Relaxed structures: I4/mcm Co2B(211) on Pm-3m LuMg(100)

2 cells of Co2B(211) on 4 of LuMg(100), with [11-3] along [010]; the film is strained by +3.1% and +1.7% in the plane and −2.6% along its normal. The learned potential PET-MAD placed the film on the substrate, for up to three pairs of terminations. DFT then relaxed up to 6 Å on each side of the interface, with the rest of the substrate held and the rest of the film rigid, and the same atoms of each slab alone.

The strained slab of I4/mcm Co2B(211) alone (24 B and 48 Co atoms), relaxed in r2SCAN+rVV10:
72
Lattice="-7.4193 0 0 -3.7097 -7.4193 0 0 0 24" pbc="T T F"
B -2.757 -4.675 6.884
B -4.612 -0.966 6.884
Co -6.426 -5.129 7.047
Co -0.861 -1.419 7.047
Co -3.979 -6.393 7.249
Co -8.905 -6.331 7.156
Co -5.834 -2.683 7.249
Co -3.341 -2.621 7.156
B -4.448 -4.339 7.389
B -6.303 -0.629 7.389
Co -8.408 -3.789 7.477
Co -2.843 -0.079 7.477
B -6.687 -3.964 8.694
B -1.123 -0.255 8.694
Co -2.846 -4.611 8.865
Co -4.701 -0.901 8.865
Co -7.811 -5.758 9.11
Co -5.354 -5.685 9.089
Co -7.209 -1.975 9.089
Co -2.246 -2.049 9.11
Co -10.303 -6.933 9.418
Co -4.739 -3.224 9.418
B -8.428 -3.759 9.573
B -2.863 -0.049 9.573
B -8.492 -7.148 10.581
B -2.928 -3.438 10.581
Co -6.65 -4.006 10.724
Co -1.086 -0.296 10.724
Co -9.156 -5.179 11.03
Co -4.173 -5.151 11.047
Co -3.591 -1.469 11.03
Co -6.028 -1.441 11.047
Co -6.678 -6.311 11.344
Co -8.533 -2.601 11.344
B -10.393 -6.872 11.525
B -4.829 -3.162 11.525
B -4.875 -6.579 12.475
B -6.73 -2.87 12.475
Co -8.592 -7.137 12.63
Co -3.028 -3.427 12.63
Co -5.523 -4.582 12.94
Co -7.378 -0.872 12.94
Co -7.984 -4.575 12.96
Co -2.419 -0.866 12.96
Co -3.059 -5.73 13.27
Co -4.914 -2.02 13.27
B -6.776 -6.287 13.425
B -8.631 -2.577 13.425
B -8.678 -5.994 14.375
B -3.113 -2.285 14.375
Co -4.976 -6.552 14.53
Co -6.831 -2.842 14.53
Co -9.326 -3.996 14.84
Co -3.761 -0.287 14.84
Co -4.367 -3.99 14.86
Co -6.222 -0.281 14.86
Co -6.862 -5.144 15.17
Co -1.298 -1.435 15.17
B -3.16 -5.702 15.325
B -5.015 -1.992 15.325
B -5.061 -5.409 16.275
B -6.916 -1.7 16.275
Co -8.779 -5.967 16.43
Co -3.214 -2.257 16.43
Co -3.854 -7.121 16.74
Co -5.709 -3.411 16.74
Co -6.315 -7.115 16.76
Co -8.17 -3.405 16.76
Co -3.246 -4.56 17.07
Co -5.1 -0.85 17.07
B -6.963 -5.117 17.225
B -1.398 -1.407 17.225

The interface (24 B, 48 Co, 16 Lu and 16 Mg atoms), relaxed in r2SCAN+rVV10:
104
Lattice="-7.4193 0 0 -3.7097 -7.4193 0 0 0 38.4" pbc="T T F"
Lu -11.126 -7.417 6.971
Lu -7.416 -7.417 6.971
Lu -7.416 -3.707 6.971
Lu -3.706 -3.707 6.971
Mg -9.272 -5.561 8.795
Mg -5.562 -5.561 8.795
Mg -5.562 -1.852 8.795
Mg -1.853 -1.852 8.795
Lu -7.422 -7.417 10.621
Lu -3.712 -7.417 10.621
Lu -7.422 -3.708 10.621
Lu -3.712 -3.708 10.621
Mg -9.274 -5.564 12.447
Mg -5.564 -5.564 12.447
Mg -5.564 -1.855 12.447
Mg -1.855 -1.855 12.447
Lu -7.419 -3.71 14.302
Lu -3.71 -3.71 14.302
Lu -3.71 0 14.302
Lu 0 0 14.302
Mg -9.183 -5.269 16.331
Mg -5.654 -5.27 16.35
Mg -5.544 -2.135 16.352
Mg -1.867 -2.14 16.367
Lu -3.687 -7.324 17.345
Lu -3.709 -0.028 17.905
Lu -7.516 -4.077 18.924
Lu -3.701 -3.422 19.043
Mg -6.051 -1.598 19.426
Mg -1.405 -1.426 19.399
Mg -9.559 -6.199 19.639
Mg -5.213 -5.952 19.582
B -7.477 -6.846 20.977
B -1.968 -3.185 20.998
Co -5.644 -3.688 21.154
Co -0.091 -0.005 21.221
Co -8.122 -4.888 21.433
Co -3.221 -4.799 21.433
Co -2.611 -1.085 21.447
Co -4.987 -1.077 21.506
Co -7.571 -2.329 21.638
B -3.751 -2.823 21.758
Co -5.726 -5.965 21.916
B -9.436 -6.531 21.975
B -3.804 -6.234 22.87
B -5.756 -2.505 22.861
Co -2.011 -3.116 23.044
Co -7.621 -6.827 23.065
Co -6.969 -4.227 23.356
Co -4.526 -4.226 23.354
Co -6.382 -0.559 23.385
Co -1.396 -0.534 23.364
Co -9.474 -5.387 23.713
Co -3.909 -1.723 23.673
B -7.615 -2.25 23.803
B -5.833 -5.961 23.922
B -7.649 -5.665 24.801
B -2.099 -1.953 24.792
Co -3.978 -6.208 24.955
Co -5.821 -2.498 24.958
Co -8.908 -7.363 25.298
Co -6.476 -7.399 25.282
Co -8.32 -3.665 25.267
Co -3.341 -3.647 25.294
Co -5.854 -4.792 25.608
Co -7.712 -1.103 25.594
B -9.568 -5.37 25.774
B -4.004 -1.66 25.774
B -4.05 -5.077 26.724
B -5.905 -1.368 26.724
Co -7.767 -5.635 26.879
Co -2.203 -1.925 26.879
Co -10.262 -6.789 27.189
Co -5.304 -6.783 27.209
Co -7.159 -3.073 27.209
Co -4.698 -3.08 27.189
Co -2.234 -4.228 27.519
Co -4.089 -0.518 27.519
B -5.952 -4.785 27.674
B -7.806 -1.075 27.674
B -7.853 -4.493 28.624
B -2.288 -0.783 28.624
Co -4.151 -5.05 28.779
Co -6.006 -1.34 28.779
Co -9.107 -6.198 29.109
Co -6.646 -6.204 29.089
Co -8.501 -2.495 29.089
Co -3.542 -2.488 29.109
Co -4.182 -7.352 29.419
Co -6.037 -3.643 29.419
B -2.335 -4.2 29.574
B -4.19 -0.49 29.574
B -4.237 -3.907 30.524
B -6.091 -0.198 30.524
Co -7.954 -4.465 30.679
Co -2.389 -0.755 30.679
Co -5.49 -5.613 31.009
Co -3.029 -5.619 30.989
Co -7.345 -1.903 31.009
Co -4.884 -1.91 30.989
Co -7.985 -6.767 31.319
Co -2.421 -3.058 31.319
B -4.283 -7.325 31.474
B -6.138 -3.615 31.474
